Relaxed structures from a DFT study of interstitial H in amorphous In-Zn oxide (In:Zn = 1:1)

They can include metastable forms and reference structures, such as a clean host or a free molecule. Learned potentials proposed many of the starting structures, and made any amorphous part.

A periodic cell (HIn36O90Zn36, charge +1), relaxed in HSE06:
163
Lattice="12.8171 0 0 0 12.8171 0 0 0 12.8171" pbc="T T T"
O 6.64 0.579 0.01
O 12.754 1.149 0.095
Zn 6.919 7.325 0.134
In 1.889 2.153 0.212
O 1.309 5.995 0.213
O 11.262 6.124 0.341
O 12.618 8.904 0.362
O 4.516 10.485 0.516
In 7.959 2.208 0.554
O 3.985 2.569 0.592
O 9.754 3.333 0.67
O 7.431 9.096 0.806
Zn 11.316 10.217 0.895
O 1.011 11.354 0.942
In 5.456 4.402 1.011
In 6.371 11.501 0.983
Zn 0.076 7.107 1.136
In 3.074 11.928 1.213
O 6.893 5.84 1.264
O 2.705 7.995 1.319
Zn 2.526 4.914 1.397
Zn 9.549 12.63 1.508
Zn 1.293 9.471 1.589
O 1.157 3.581 1.702
In 9.915 5.061 1.69
O 11.27 11.924 1.94
In 0.265 0.203 2.143
O 2.29 0.883 2.088
O 6.392 2.739 2.09
In 4.203 9.045 2.087
O 8.122 11.399 2.153
O 4.946 12.502 2.298
In 4.441 1.752 2.439
O 9.226 6.967 2.451
O 4.068 4.792 2.59
In 8.37 9.241 2.605
O 10.506 9.397 2.629
O 8.803 1.333 2.801
O 2.708 10.352 2.771
O 0.212 7.845 2.945
Zn 7.497 6.061 3.074
O 5.795 9.65 3.153
O 11.385 5.069 3.274
O 8.562 4.426 3.405
In 11.048 7.479 3.429
O 12.247 1.621 3.518
In 0.181 3.657 3.48
Zn 7.562 2.74 3.642
In 11.288 10.953 3.828
Zn 8.151 12.566 3.786
Zn 10.358 1.528 4.023
Zn 5.141 11.412 3.954
O 0.395 11.767 4.072
Zn 1.652 7.501 4.172
O 4.176 2.08 4.372
In 4.091 5.588 4.44
O 6.242 6.451 4.492
O 3.704 7.7 4.545
O 1.904 5.578 4.622
Zn 5.834 8.35 4.615
O 8.126 8.957 4.627
Zn 2.036 10.72 4.569
O 9.984 12.408 4.629
In 9.907 4.916 4.941
O 6.746 12.057 4.92
Zn 0.144 0.579 5.183
Zn 3.444 0.611 5.285
O 10.436 6.885 5.286
O 3.732 11.536 5.299
O 7.029 2.142 5.483
O 10.171 2.891 5.452
O 0.17 3.509 5.527
O 1.434 9.051 5.563
O 11.141 9.868 5.563
Zn 7.316 10.405 5.75
Zn 5.183 2.732 5.855
O 1.76 0.983 5.983
O 4.906 4.621 6.199
O 5.658 9.442 6.205
In 9.472 8.499 6.279
O 8.413 4.89 6.521
In 1.197 4.999 6.518
In 6.701 6.012 6.521
Zn 6.956 0.3 6.594
In 3.227 8.198 6.577
In 10.245 11.971 6.699
O 11.821 0.553 6.81
In 8.475 2.823 6.838
In 12.632 9.409 6.923
In 11.745 2.704 7.018
O 8.796 10.473 7.015
Zn 4.639 11.066 7.052
O 4.323 1.533 7.224
O 8.815 0.639 7.287
O 5.019 6.93 7.45
O 7.84 7.631 7.418
O 2.305 6.526 7.472
O 11.014 8.227 7.749
In 2.267 1.667 7.799
O 6.233 11.819 7.849
O 12.352 4.906 7.851
Zn 5.951 8.632 7.896
O 3.445 9.764 7.852
O 2.299 3.822 8.005
In 3.984 5.154 8.14
O 11.603 11.027 8.183
O 10.107 2.983 8.269
H 9.509 5.624 8.269
O 0.276 2.077 8.599
O 7.229 2.495 8.608
O 0.832 8.746 8.587
Zn 7.83 11.011 8.686
Zn 5.331 1.933 8.791
In 11.854 6.732 8.891
O 1.96 12.712 8.98
In 12.6 12.763 9
O 9.804 5.899 9.16
In 9.108 1.384 9.311
Zn 10.742 9.602 9.276
Zn 1.909 7.176 9.412
In 2.125 10.246 9.427
In 8.16 7.477 9.518
O 4.877 3.769 9.566
In 0.701 3.863 9.6
O 8.829 9.543 9.691
O 6.889 5.835 9.775
O 6.164 8.616 9.769
Zn 10.226 4.08 9.9
O 8.375 12.399 10.042
O 3.537 6.157 10.052
O 0.497 5.931 10.167
O 11.028 0.677 10.271
In 7.013 3.858 10.251
Zn 5.333 6.86 10.298
O 5.108 0.901 10.428
O 3.78 10.936 10.392
Zn 3.366 12.801 10.444
O 11.43 8.166 10.521
O 0.414 11.045 10.568
O 8.916 2.938 10.777
Zn 6.678 12.663 10.915
O 11.793 3.771 11.043
Zn 3.588 4.27 11
O 2.103 8.5 10.957
O 1.941 3.286 11.205
Zn 0.212 9.11 11.279
In 5.02 9.7 11.329
Zn 9.947 12.229 11.303
O 8.562 7.517 11.642
O 6.71 10.877 11.718
In 8.389 9.653 11.781
Zn 12.722 5.211 12.004
Zn 10.455 7.331 11.951
Zn 0.77 12.238 12.025
Zn 5.186 1.792 12.147
O 5.099 7.767 12.121
O 2.594 0.262 12.197
In 11.014 2.145 12.153
O 6.491 3.349 12.2
In 3.005 7.095 12.256
O 10.12 10.611 12.258
O 9.504 0.781 12.692
O 3.9 5.214 12.671

A periodic cell (HIn36O90Zn36, charge -1), relaxed in r2SCAN:
163
Lattice="12.8171 0 0 0 12.8171 0 0 0 12.8171" pbc="T T T"
O 6.654 0.598 0.005
O 12.729 1.106 0.062
In 1.856 2.102 0.168
O 1.286 5.964 0.197
Zn 6.861 7.282 0.214
O 11.226 6.136 0.26
H 7.274 5.575 0.422
O 12.735 8.906 0.367
O 3.904 2.557 0.511
O 4.553 10.404 0.511
In 7.968 2.187 0.67
O 9.76 3.344 0.699
O 7.353 9.149 0.75
Zn 11.387 10.134 0.864
In 6.35 11.497 0.947
O 1.056 11.315 0.961
In 5.594 4.701 1.07
Zn 0.014 7.086 1.111
Zn 9.563 12.276 1.192
O 2.749 7.921 1.308
In 3.125 11.874 1.266
Zn 2.54 4.845 1.359
In 9.864 5.148 1.634
Zn 1.452 9.416 1.567
O 1.126 3.556 1.66
O 5.855 6.893 1.949
O 11.295 11.891 1.899
In 4.497 8.726 1.959
In 0.267 0.179 2.128
O 2.282 0.865 2.111
O 6.335 2.885 2.075
O 8.11 11.415 2.13
O 4.958 12.582 2.269
In 4.363 1.918 2.418
O 9.126 7.021 2.453
O 10.44 9.415 2.522
O 4.053 4.554 2.616
In 8.273 9.233 2.576
O 8.686 1.46 2.82
O 2.869 10.239 2.755
O 0.178 7.781 2.929
Zn 7.363 6.278 3.126
O 11.304 5.022 3.234
O 5.879 9.686 3.176
O 8.364 4.555 3.282
In 0.136 3.671 3.441
O 12.214 1.606 3.494
In 11.005 7.621 3.527
Zn 7.454 2.824 3.674
Zn 8.118 12.636 3.69
In 11.262 10.934 3.79
Zn 10.312 1.546 3.918
Zn 5.131 11.394 3.872
Zn 1.683 7.493 4.092
O 0.39 11.736 4.071
O 4.125 2.073 4.396
In 4.127 5.566 4.401
O 3.699 7.667 4.545
Zn 2.065 10.672 4.476
O 1.895 5.55 4.556
Zn 5.774 8.344 4.613
O 8.164 8.927 4.618
O 9.964 12.397 4.586
O 6.198 6.451 4.678
In 9.773 4.897 4.837
O 6.756 12.068 4.869
Zn 0.123 0.604 5.146
Zn 3.42 0.551 5.201
O 10.388 6.796 5.297
O 11.218 9.486 5.274
O 3.754 11.497 5.257
O 10.124 2.884 5.395
O 6.95 2.145 5.483
O 0.216 3.432 5.497
O 1.468 9.028 5.504
Zn 7.359 10.411 5.655
Zn 5.116 2.738 5.887
O 1.753 0.816 6
O 5.711 9.461 6.194
O 4.831 4.611 6.259
In 9.458 8.44 6.275
O 8.292 4.841 6.389
Zn 6.891 0.312 6.54
In 1.19 4.988 6.467
In 3.215 8.187 6.583
In 6.649 5.996 6.685
In 10.186 12.081 6.681
O 11.786 0.608 6.768
In 8.431 2.837 6.828
In 12.631 9.363 6.821
In 11.706 2.762 6.997
O 8.844 10.483 6.953
Zn 4.67 11.072 7.002
O 4.329 1.495 7.241
O 8.751 0.685 7.265
O 7.842 7.645 7.443
O 2.26 6.511 7.469
O 4.961 6.982 7.548
O 11.015 8.215 7.731
In 2.265 1.636 7.772
O 12.334 4.873 7.818
O 3.494 9.778 7.832
O 6.25 11.825 7.831
Zn 5.977 8.695 7.897
O 2.277 3.796 7.974
O 11.62 11.012 8.027
In 3.933 5.144 8.182
O 10.071 3.035 8.265
O 0.878 8.793 8.505
O 0.272 2.052 8.568
O 7.21 2.515 8.634
Zn 7.835 10.979 8.651
Zn 5.322 1.944 8.803
In 11.786 6.694 8.908
O 1.978 12.674 8.975
In 12.605 12.745 8.958
Zn 10.796 9.626 9.223
In 9.093 1.421 9.308
Zn 1.873 7.204 9.385
In 2.13 10.297 9.37
In 8.243 7.404 9.508
O 4.852 3.756 9.602
In 0.692 3.851 9.579
O 6.851 5.799 9.556
O 8.884 9.57 9.666
O 9.975 6.077 9.807
O 6.215 8.636 9.754
Zn 10.167 4.179 9.883
O 8.376 12.399 9.99
O 0.502 5.938 10.145
O 3.508 6.156 10.085
O 11.013 0.65 10.195
Zn 5.34 6.883 10.205
In 7.015 3.878 10.29
O 5.116 0.92 10.444
O 3.791 10.955 10.37
Zn 3.384 -0.001 10.46
O 11.467 8.292 10.523
O 0.355 11.065 10.533
O 8.946 2.947 10.795
O 2.108 8.53 10.913
Zn 6.696 12.696 10.895
O 11.804 3.746 11.012
Zn 3.618 4.225 11.069
O 1.948 3.267 11.173
Zn 9.957 12.218 11.217
Zn 0.239 9.108 11.273
In 5.033 9.698 11.296
Zn 10.367 7.071 11.632
O 8.456 7.532 11.656
O 6.718 10.912 11.657
In 8.385 9.636 11.753
Zn 12.705 5.181 11.986
O 5.081 7.739 12.041
Zn 0.774 12.176 12.032
In 10.979 2.17 12.145
O 2.58 0.198 12.197
Zn 5.211 1.842 12.17
O 6.49 3.38 12.236
In 2.981 7.075 12.21
O 9.999 10.755 12.434
O 9.49 0.779 12.654
O 3.925 5.214 12.714

A periodic cell (HIn36O90Zn36, charge -1), relaxed in HSE06:
163
Lattice="12.8171 0 0 0 12.8171 0 0 0 12.8171" pbc="T T T"
O 6.674 0.704 0
O 12.758 1.112 0.057
In 1.859 2.162 0.213
O 1.28 6.073 0.212
O 11.28 6.127 0.244
H 8.412 5.367 0.363
O 0.034 8.959 0.41
Zn 7.79 6.952 0.457
O 4.618 10.525 0.451
O 3.932 2.62 0.575
In 8.025 2.2 0.736
O 9.903 3.16 0.82
O 7.316 8.932 0.761
Zn 11.44 10.137 0.878
O 1.088 11.354 0.919
In 6.314 11.675 0.931
In 5.426 4.56 1.103
Zn 12.774 7.138 1.132
Zn 9.56 12.211 1.143
In 3.129 11.943 1.218
O 3.008 8.032 1.327
In 5.069 8.476 1.334
Zn 2.472 4.952 1.391
Zn 1.702 9.476 1.527
In 9.876 5.08 1.563
O 6.201 6.491 1.577
O 1.083 3.62 1.653
O 11.292 11.899 1.879
In 0.258 0.179 2.119
O 2.257 0.923 2.079
O 8.053 11.384 2.059
O 6.264 2.86 2.151
O 4.936 12.608 2.281
O 9.054 7.061 2.441
In 4.329 1.871 2.469
O 10.399 9.447 2.485
In 8.208 9.248 2.601
O 3.944 4.682 2.667
O 8.611 1.424 2.829
O 2.881 10.506 2.801
O 0.073 7.707 2.969
O 5.804 9.45 3.06
O 11.249 4.962 3.208
Zn 7.356 6.174 3.184
O 8.374 4.502 3.279
In 0.1 3.683 3.447
O 12.181 1.626 3.46
In 10.899 7.671 3.527
Zn 7.422 2.812 3.712
Zn 4.888 11.138 3.702
Zn 8.036 12.587 3.674
In 11.191 10.964 3.772
Zn 10.27 1.551 3.887
Zn 1.566 7.479 4.124
O 0.288 11.805 4.056
O 4.038 2.059 4.426
In 3.967 5.548 4.499
Zn 1.956 10.786 4.453
O 1.742 5.511 4.575
O 6.057 6.492 4.583
Zn 5.359 8.348 4.598
O 8.275 8.968 4.607
O 9.901 12.411 4.57
In 9.766 4.877 4.811
O 3.491 7.608 4.818
O 6.667 11.955 4.807
Zn 0.105 0.692 5.135
O 11.155 9.522 5.248
Zn 3.44 0.502 5.258
O 10.351 6.781 5.274
O 3.733 11.442 5.282
O 10.089 2.879 5.404
O 1.31 9.144 5.425
O 6.899 2.112 5.509
O 0.223 3.331 5.508
Zn 7.333 10.329 5.637
Zn 5.07 2.741 5.888
O 1.739 0.69 6.033
O 4.724 4.604 6.237
O 5.752 9.346 6.197
O 8.183 4.808 6.265
In 9.462 8.437 6.287
Zn 6.888 0.25 6.458
In 1.177 4.91 6.493
In 6.665 6.111 6.561
In 2.778 8.31 6.712
In 10.133 12.114 6.661
O 11.746 0.609 6.762
In 8.377 2.851 6.835
In 12.538 9.486 6.792
O 8.849 10.495 6.95
Zn 4.739 11.008 6.906
In 11.65 2.752 6.995
O 8.717 0.715 7.262
O 4.295 1.534 7.287
O 2.244 6.454 7.512
O 7.968 7.545 7.462
In 2.231 1.629 7.745
O 11.08 8.218 7.701
O 12.306 4.843 7.773
O 5.156 6.776 7.79
O 6.253 11.801 7.794
O 3.707 9.649 7.938
O 2.264 3.775 8.019
Zn 5.599 8.68 7.994
O 11.591 11.032 8.032
In 3.942 5.123 8.211
O 1.112 8.9 8.226
O 10.032 3.062 8.266
O 0.246 2.049 8.55
Zn 7.83 10.967 8.627
O 7.209 2.581 8.674
Zn 5.323 2.003 8.821
In 11.754 6.631 8.832
In 12.589 12.75 8.94
O 1.96 12.699 8.978
Zn 10.762 9.603 9.211
In 9.087 1.448 9.305
Zn 1.846 7.149 9.42
In 2.166 10.322 9.381
In 8.217 7.433 9.525
In 0.662 3.811 9.595
O 4.869 3.795 9.67
O 8.876 9.587 9.687
O 9.992 6.072 9.778
O 6.229 8.674 9.789
Zn 10.16 4.172 9.934
O 6.941 5.878 10.05
O 8.368 12.427 9.954
O 0.456 5.896 10.105
O 3.492 6.179 10.121
O 11.009 0.639 10.177
Zn 5.341 6.896 10.336
O 3.795 11.032 10.348
Zn 3.394 0.073 10.446
In 7.029 3.891 10.373
O 11.582 8.291 10.429
O 5.142 0.98 10.479
O 0.394 11.09 10.517
O 8.935 2.936 10.826
O 2.044 8.554 10.828
Zn 6.737 12.764 10.904
O 11.802 3.713 11.037
Zn 3.561 4.312 11.078
O 1.899 3.336 11.231
In 5.091 9.821 11.229
Zn 9.928 12.202 11.186
Zn 0.233 9.184 11.307
Zn 10.532 7.06 11.553
O 8.689 7.622 11.653
O 6.79 10.974 11.714
In 8.375 9.645 11.79
Zn 12.754 5.15 12.012
O 4.905 7.927 12.044
Zn 0.81 12.239 12.007
O 2.611 0.29 12.188
Zn 5.228 1.926 12.194
In 11 2.109 12.162
In 2.915 7.159 12.214
O 6.541 3.476 12.36
O 10.027 10.723 12.412
O 9.473 0.73 12.624
O 3.871 5.279 12.727

A periodic cell (HIn36O90Zn36, charge -1), relaxed in r2SCAN:
163
Lattice="12.8171 0 0 0 12.8171 0 0 0 12.8171" pbc="T T T"
O 6.679 0.525 0.08
O 12.764 1.136 0.087
In 1.901 2.15 0.219
O 1.255 6.04 0.179
Zn 6.888 7.34 0.169
O 11.219 6.123 0.256
O 12.686 8.965 0.302
O 4.013 2.54 0.586
O 4.503 10.399 0.555
In 8.007 2.128 0.734
O 9.771 3.331 0.667
O 7.367 9.143 0.822
Zn 11.38 10.19 0.887
In 5.421 4.38 1.021
Zn 12.777 7.155 1.022
O 1.033 11.384 0.974
In 6.366 11.401 0.996
In 3.1 11.906 1.23
Zn 9.552 12.303 1.246
Zn 2.457 4.921 1.32
O 2.698 7.96 1.334
O 6.707 5.941 1.39
O 1.11 3.583 1.642
In 9.913 5.092 1.644
Zn 1.299 9.466 1.597
O 11.305 11.925 1.921
In 0.274 0.256 2.153
O 2.347 0.893 2.158
O 6.349 2.759 2.188
In 4.178 8.962 2.221
O 8.129 11.376 2.185
O 4.96 12.472 2.314
In 4.438 1.755 2.482
O 9.162 6.992 2.456
O 3.951 4.605 2.569
In 8.356 9.2 2.611
O 10.487 9.435 2.608
O 8.77 1.422 2.804
O 0.165 7.982 2.824
O 2.695 10.341 2.79
Zn 7.468 6.026 3.142
O 11.402 5.155 3.225
O 5.828 9.606 3.202
O 8.589 4.43 3.366
In 11.037 7.516 3.388
O 12.293 1.705 3.494
In 0.279 3.83 3.505
Zn 7.548 2.774 3.714
Zn 8.186 12.622 3.729
In 11.317 11.002 3.818
Zn 10.399 1.572 3.932
Zn 5.199 11.395 3.96
Zn 1.513 7.537 4.1
O 0.416 11.872 4.112
In 3.905 5.65 4.29
O 1.559 5.589 4.359
O 3.57 7.728 4.392
O 4.365 1.866 4.496
O 6.163 6.35 4.562
Zn 1.99 10.742 4.553
O 9.999 12.464 4.595
Zn 6.016 8.297 4.667
O 8.115 8.908 4.653
In 9.984 4.938 4.903
O 6.799 12.075 4.894
Zn 3.334 0.505 5.174
Zn 0.224 0.791 5.202
O 10.499 6.929 5.263
O 3.748 11.456 5.279
O 10.275 2.9 5.417
O 6.983 2.203 5.518
O 0.378 3.292 5.526
O 1.407 9.074 5.514
O 11.143 9.901 5.545
Zn 5.087 3.021 5.808
Zn 7.357 10.443 5.767
O 3.668 4.463 5.942
O 1.837 0.81 6.185
O 5.739 9.43 6.197
In 9.512 8.501 6.293
In 1.455 4.834 6.43
O 8.524 4.9 6.397
Zn 6.94 0.388 6.549
In 3.166 8.167 6.509
In 6.838 6.06 6.609
In 10.268 12.017 6.671
O 11.846 0.589 6.8
In 8.548 2.852 6.784
In 12.637 9.439 6.921
O 8.828 10.495 7.019
Zn 4.688 11.04 6.998
In 11.815 2.747 7.064
O 8.813 0.677 7.243
O 5.87 4.24 7.209
O 4.971 6.903 7.285
O 2.207 6.552 7.423
O 7.921 7.647 7.447
O 11.065 8.209 7.742
H 6.411 3.661 7.815
O 12.405 4.811 7.769
O 6.239 11.869 7.79
O 3.644 9.639 7.879
In 2.529 1.609 7.953
Zn 5.688 8.655 7.959
In 4.031 5.119 8.111
O 2.328 3.83 8.194
O 11.588 11.033 8.168
O 10.108 3.006 8.277
O 0.954 8.868 8.528
O 0.406 1.994 8.618
O 7.123 2.458 8.595
Zn 7.82 10.986 8.671
Zn 5.102 1.906 8.816
In 11.785 6.613 8.846
O 2.003 12.53 9.001
In 12.645 12.746 8.981
In 9.099 1.386 9.279
Zn 10.769 9.601 9.27
Zn 1.893 7.189 9.351
In 2.196 10.315 9.39
In 8.209 7.4 9.52
In 0.694 3.844 9.585
O 6.889 5.769 9.732
O 8.85 9.54 9.699
O 4.874 3.696 9.755
O 9.968 6.066 9.786
O 6.162 8.559 9.766
Zn 10.13 4.167 9.888
O 3.549 6.161 10.003
O 8.394 12.372 10.008
O 0.498 5.949 10.126
O 11.03 0.674 10.232
In 6.987 3.792 10.334
Zn 5.361 6.793 10.325
O 3.865 10.949 10.385
O 5.187 0.871 10.49
O 11.475 8.259 10.51
Zn 3.425 12.805 10.471
O 0.366 11.071 10.597
O 8.914 2.905 10.756
O 2.138 8.525 10.913
O 11.778 3.754 10.998
Zn 3.531 4.272 11.009
Zn 6.745 12.649 10.96
Zn 0.243 9.131 11.212
Zn 9.989 12.216 11.232
O 1.859 3.371 11.303
In 5.029 9.653 11.344
Zn 10.385 7.037 11.594
O 8.461 7.51 11.695
O 6.722 10.85 11.7
In 8.413 9.617 11.787
Zn 12.739 5.153 11.967
Zn 0.756 12.236 12.04
In 11.005 2.15 12.122
O 5.095 7.713 12.117
O 2.605 0.251 12.206
Zn 5.256 1.772 12.19
In 2.983 7.117 12.233
O 6.574 3.327 12.329
O 9.985 10.767 12.466
O 9.514 0.766 12.671
O 3.86 5.224 12.678

A periodic cell (HIn36O90Zn36, charge -1), relaxed in HSE06:
163
Lattice="12.8171 0 0 0 12.8171 0 0 0 12.8171" pbc="T T T"
O 6.698 0.54 0.08
O 12.766 1.148 0.105
In 1.901 2.156 0.231
O 1.267 6.046 0.184
O 11.223 6.116 0.246
Zn 6.899 7.347 0.165
O 12.677 8.973 0.313
O 4.52 10.446 0.535
O 4.011 2.544 0.6
In 8.013 2.147 0.729
O 9.769 3.343 0.661
O 7.384 9.147 0.828
Zn 11.352 10.181 0.896
In 5.425 4.393 1.023
Zn 12.774 7.155 1.015
O 1.045 11.395 0.979
In 6.379 11.434 0.984
In 3.1 11.925 1.227
Zn 2.471 4.928 1.326
O 2.715 7.986 1.317
Zn 9.568 12.318 1.256
O 6.71 5.944 1.38
Zn 1.305 9.471 1.583
O 1.138 3.579 1.672
In 9.935 5.09 1.65
O 11.314 11.918 1.937
In 4.197 9.009 2.145
In 0.279 0.25 2.159
O 2.349 0.888 2.155
O 6.356 2.764 2.176
O 8.125 11.38 2.174
O 4.966 12.478 2.302
O 9.185 6.982 2.442
In 4.459 1.75 2.473
O 3.975 4.666 2.568
In 8.354 9.208 2.615
O 10.478 9.439 2.622
O 8.78 1.417 2.805
O 0.148 7.953 2.829
O 2.711 10.347 2.771
Zn 7.468 6.026 3.133
O 11.401 5.126 3.23
O 5.803 9.589 3.2
O 8.594 4.434 3.355
In 11.024 7.521 3.393
O 12.305 1.692 3.499
In 0.278 3.825 3.513
Zn 7.559 2.773 3.706
Zn 8.203 12.612 3.728
In 11.32 10.996 3.828
Zn 10.408 1.571 3.945
Zn 5.212 11.395 3.953
Zn 1.502 7.526 4.112
O 0.417 11.854 4.112
In 3.889 5.647 4.313
O 1.562 5.58 4.377
O 4.375 1.879 4.472
O 3.566 7.71 4.463
Zn 2.006 10.726 4.54
O 6.165 6.351 4.567
O 8.128 8.9 4.64
O 10.013 12.452 4.606
Zn 5.919 8.286 4.672
In 9.972 4.929 4.894
O 6.817 12.056 4.89
Zn 3.336 0.525 5.162
Zn 0.22 0.761 5.209
O 10.483 6.915 5.248
O 3.752 11.479 5.264
O 10.265 2.902 5.424
O 6.991 2.201 5.519
O 0.344 3.322 5.531
O 1.393 9.075 5.515
O 11.153 9.872 5.532
Zn 5.093 3.021 5.806
Zn 7.371 10.411 5.755
O 3.665 4.455 5.951
O 1.844 0.865 6.165
O 5.757 9.424 6.208
In 9.515 8.486 6.285
In 1.453 4.818 6.441
O 8.502 4.886 6.368
Zn 6.959 0.374 6.542
In 3.108 8.155 6.538
In 6.834 6.064 6.6
In 10.266 12.022 6.678
O 11.84 0.589 6.804
In 8.541 2.856 6.787
In 12.627 9.435 6.917
O 8.848 10.49 7.01
Zn 4.699 11.029 6.97
In 11.809 2.743 7.066
O 5.87 4.248 7.216
O 8.823 0.678 7.252
O 4.967 6.882 7.297
O 2.187 6.534 7.43
O 7.955 7.61 7.449
O 11.08 8.186 7.727
H 6.405 3.667 7.817
O 12.398 4.794 7.786
O 6.242 11.863 7.782
O 3.651 9.628 7.87
In 2.519 1.602 7.951
Zn 5.616 8.644 7.971
In 4.027 5.108 8.111
O 2.321 3.829 8.203
O 11.592 11.03 8.155
O 10.104 3.004 8.269
O 0.985 8.882 8.488
O 0.404 1.986 8.617
O 7.126 2.473 8.594
Zn 7.833 10.997 8.657
Zn 5.097 1.913 8.836
In 11.766 6.588 8.842
O 1.983 12.512 8.987
In 12.638 12.741 8.981
Zn 10.761 9.576 9.249
In 9.101 1.399 9.277
Zn 1.878 7.17 9.363
In 2.186 10.311 9.387
In 8.195 7.405 9.52
In 0.689 3.829 9.586
O 8.846 9.542 9.702
O 4.878 3.701 9.767
O 6.899 5.778 9.793
O 9.96 6.061 9.783
O 6.155 8.562 9.766
Zn 10.137 4.157 9.893
O 3.551 6.156 9.995
O 8.39 12.394 10.002
O 0.476 5.931 10.117
O 11.031 0.672 10.225
In 6.983 3.797 10.335
Zn 5.354 6.797 10.339
O 3.837 10.925 10.398
O 5.175 0.866 10.507
O 11.482 8.25 10.495
Zn 3.418 12.789 10.471
O 0.372 11.073 10.602
O 8.897 2.909 10.743
O 2.118 8.5 10.909
O 11.78 3.737 11.006
Zn 3.517 4.283 11.009
Zn 6.746 12.66 10.961
Zn 0.234 9.134 11.22
Zn 9.968 12.24 11.237
O 1.844 3.379 11.317
In 5.048 9.666 11.333
Zn 10.382 7.03 11.582
O 8.466 7.536 11.685
O 6.732 10.856 11.704
In 8.417 9.625 11.786
Zn 12.752 5.156 11.96
Zn 0.766 12.241 12.047
In 11.018 2.154 12.14
O 5.085 7.745 12.124
O 2.605 0.265 12.209
Zn 5.266 1.787 12.199
In 2.984 7.12 12.235
O 6.575 3.335 12.33
O 9.976 10.776 12.463
O 9.527 0.786 12.681
O 3.873 5.236 12.673

A periodic cell (In36O90Zn36), relaxed in r2SCAN:
162
Lattice="12.8171 0 0 0 12.8171 0 0 0 12.8171" pbc="T T T"
O 6.638 0.52 0.049
O 12.755 1.133 0.095
Zn 6.855 7.331 0.149
In 1.891 2.154 0.22
O 1.242 6.031 0.203
O 11.197 6.16 0.284
O 12.695 8.982 0.29
O 4.009 2.537 0.58
O 4.481 10.396 0.557
In 7.987 2.129 0.704
O 9.755 3.332 0.703
O 7.331 9.13 0.815
Zn 11.355 10.177 0.887
In 5.415 4.372 0.99
Zn 12.784 7.178 1.038
O 1.03 11.389 0.994
In 6.351 11.388 0.989
Zn 2.448 4.904 1.329
O 6.757 5.889 1.332
O 2.682 7.959 1.342
In 3.097 11.905 1.269
Zn 9.551 12.345 1.315
O 1.099 3.569 1.648
Zn 1.285 9.478 1.619
In 9.877 5.106 1.651
O 11.309 11.916 1.924
In 0.27 0.263 2.164
O 2.357 0.894 2.201
O 6.364 2.755 2.162
In 4.163 8.957 2.228
O 8.111 11.361 2.178
O 4.966 12.475 2.324
In 4.454 1.761 2.474
O 9.136 6.999 2.465
O 3.959 4.62 2.551
In 8.345 9.185 2.595
O 10.476 9.432 2.615
O 8.788 1.391 2.769
O 0.153 8.009 2.831
O 2.688 10.336 2.812
Zn 7.428 6.023 3.123
O 11.384 5.155 3.226
O 5.818 9.584 3.208
O 8.567 4.443 3.375
In 11.026 7.509 3.381
O 12.279 1.712 3.505
In 0.259 3.827 3.516
Zn 7.592 2.756 3.683
Zn 8.187 12.616 3.718
In 11.318 10.991 3.821
Zn 10.378 1.579 3.967
Zn 5.202 11.363 3.953
Zn 1.488 7.543 4.118
O 0.416 11.863 4.12
O 1.512 5.583 4.34
In 3.872 5.647 4.284
O 3.545 7.722 4.404
O 4.395 1.952 4.498
O 6.129 6.342 4.541
O 8.102 8.886 4.644
Zn 1.993 10.729 4.585
O 9.999 12.462 4.59
Zn 5.991 8.281 4.681
In 9.968 4.949 4.901
O 6.8 12.063 4.873
Zn 3.429 0.51 5.092
Zn 0.206 0.771 5.184
O 10.51 6.944 5.266
O 3.757 11.474 5.267
O 10.205 2.911 5.432
O 7.058 2.158 5.479
O 1.383 9.058 5.534
O 0.362 3.269 5.566
O 11.111 9.941 5.583
Zn 5.205 3.128 5.717
Zn 7.372 10.43 5.701
O 3.581 4.463 5.934
O 1.901 0.799 6.081
O 5.731 9.467 6.198
In 9.474 8.483 6.293
In 1.431 4.851 6.421
O 8.576 4.979 6.438
Zn 7.042 0.372 6.496
In 3.183 8.143 6.531
In 6.789 5.97 6.599
In 10.28 12.003 6.662
O 11.885 0.582 6.798
In 8.403 2.961 6.881
In 12.612 9.408 6.928
In 11.701 2.774 7.034
O 8.781 10.502 7.019
Zn 4.69 11.044 7.025
O 5.904 4.151 7.15
O 8.867 0.67 7.263
O 4.958 6.921 7.267
O 2.198 6.522 7.436
O 7.836 7.646 7.44
O 12.439 4.83 7.8
O 11.006 8.212 7.754
O 3.494 9.738 7.791
O 6.168 12.024 7.799
In 2.052 1.665 7.87
Zn 5.908 8.586 7.88
In 4.125 5.021 8.042
O 2.364 3.68 8.209
O 11.567 11.026 8.194
O 10.064 3.063 8.293
O 0.865 8.795 8.575
Zn 7.806 11.062 8.645
O 0.158 2.043 8.69
O 7.322 2.394 8.725
In 11.806 6.654 8.865
Zn 5.511 1.952 9.006
O 2.012 12.724 9.001
In 12.579 12.705 9.057
In 9.176 1.378 9.299
Zn 1.922 7.118 9.348
Zn 10.717 9.599 9.274
In 2.176 10.233 9.376
In 8.223 7.398 9.514
In 0.665 3.878 9.628
O 4.912 3.638 9.728
O 6.876 5.795 9.719
O 6.113 8.57 9.742
O 8.804 9.544 9.687
O 9.981 6.082 9.797
Zn 10.17 4.186 9.916
O 3.568 6.057 9.92
O 8.373 12.381 10.021
O 0.492 5.956 10.17
O 11.016 0.634 10.301
In 7.102 3.866 10.337
Zn 5.316 6.817 10.266
O 3.806 10.938 10.367
O 5.111 0.807 10.456
O 11.455 8.282 10.523
Zn 3.343 12.781 10.507
O 0.449 11.096 10.56
O 8.999 2.912 10.826
O 2.154 8.476 10.896
Zn 3.547 4.244 10.971
Zn 6.724 12.629 10.966
O 11.791 3.765 11.054
O 1.908 3.278 11.237
Zn 0.252 9.1 11.2
In 4.987 9.649 11.331
Zn 9.923 12.204 11.287
Zn 10.368 7.061 11.613
O 8.441 7.505 11.686
O 6.683 10.835 11.691
In 8.378 9.608 11.78
Zn 12.684 5.187 12.017
O 5.067 7.7 12.088
Zn 0.756 12.23 12.07
Zn 5.226 1.763 12.163
In 10.979 2.162 12.159
O 2.603 0.248 12.252
O 6.553 3.307 12.272
In 2.975 7.099 12.262
O 9.958 10.732 12.475
O 3.84 5.199 12.649
O 9.49 0.761 12.698
